Relaxed structures: Zn0.5625Cd0.1875Mg0.25Se/Zn0.8125Cd0.125Mg0.0625Se on Zn0.75Cd0.25Se(001)

Each layer is strained to the substrate's lattice, and an alloy is one quasirandom cell.

A superlattice of the two layers (Cd8Mg6Se48Zn34), relaxed in r2SCAN:
96
Lattice="8.1515 0 0 0 8.1515 0 0 0 34.5682" pbc="T T T"
Zn 4.036 0.003 0.745
Zn 0.036 0.004 0.783
Zn 0.04 4.069 0.751
Mg 4.039 4.061 0.761
Se 6.183 4.18 2.133
Se 6.106 8.06 2.088
Se 2.043 0.025 2.207
Se 1.968 4.051 2.255
Zn 2.005 2.02 3.643
Cd 6.156 2.025 3.639
Zn 2.011 6.133 3.589
Zn 6.152 6.138 3.604
Se 4.068 6.057 4.933
Se 0.021 6.175 5.049
Se 3.965 2.098 5.075
Se 0.12 1.984 5.192
Mg 0.05 4.115 6.593
Mg 4.015 4.117 6.594
Zn 0.057 8.117 6.565
Cd 4.013 8.11 6.577
Se 6.107 4.144 8.011
Se 6.227 8.096 7.989
Se 2.031 4.08 8.208
Se 1.92 8.139 8.181
Zn 2.001 2.022 9.594
Cd 6.137 2.032 9.571
Zn 2.007 6.121 9.59
Mg 6.141 6.129 9.577
Se 4.014 6.172 10.985
Se 3.967 1.978 11.065
Se 0.096 2.059 11.146
Se 0.063 6.097 11.069
Zn 0.056 4.111 12.524
Mg 4.026 4.107 12.478
Zn 0.041 8.124 12.457
Zn 4.017 8.119 12.471
Se 6.12 8.05 13.773
Se 6.165 4.197 13.869
Se 2.013 8.132 13.915
Se 1.994 4.095 14.018
Zn 2.003 2.005 15.312
Cd 6.159 2.015 15.327
Zn 6.156 6.158 15.341
Zn 2.005 6.149 15.381
Se 3.961 1.932 16.745
Se 4.089 6.235 16.69
Se 8.148 6.129 16.819
Se 0.127 2.032 16.873
Zn 4.036 0.001 18.224
Zn 0.048 4.084 18.228
Cd 4.039 4.096 18.204
Zn 0.038 8.15 18.243
Se 6.106 0.105 19.557
Se 6.219 3.968 19.644
Se 2.043 8.123 19.689
Se 1.943 4.099 19.776
Zn 2.027 2.015 21.087
Zn 6.131 2.014 21.104
Zn 2.022 6.133 21.148
Cd 6.12 6.137 21.102
Se 0.013 2.021 22.502
Se 4.068 2.033 22.479
Se 0.091 6.115 22.633
Se 3.978 6.11 22.612
Zn 0.026 0.031 23.933
Zn 4.047 0.034 23.932
Zn 0.029 4.031 23.936
Zn 4.048 4.033 23.934
Se 2.026 0.008 25.342
Se 6.122 0.045 25.262
Se 6.115 4.012 25.283
Se 2.038 4.064 25.366
Zn 2.021 2.023 26.731
Zn 6.139 2.016 26.709
Zn 2.017 6.127 26.747
Mg 6.138 6.117 26.732
Se 4.075 1.942 28.052
Se 0.01 2.039 28.14
Se 4.024 6.217 28.138
Se 0.057 6.102 28.232
Zn 0.03 0.028 29.571
Zn 4.041 0.038 29.583
Zn 0.038 4.037 29.59
Cd 4.043 4.048 29.607
Se 6.119 0.105 30.908
Se 2.026 0.027 31.017
Se 6.229 3.962 31.042
Se 1.928 4.056 31.149
Zn 2.004 6.156 32.429
Zn 2.01 2 32.505
Zn 6.148 1.99 32.476
Cd 6.138 6.154 32.471
Se 4.085 1.976 33.844
Se 8.149 2.014 33.93
Se 3.946 6.163 33.904
Se 0.124 6.131 33.983
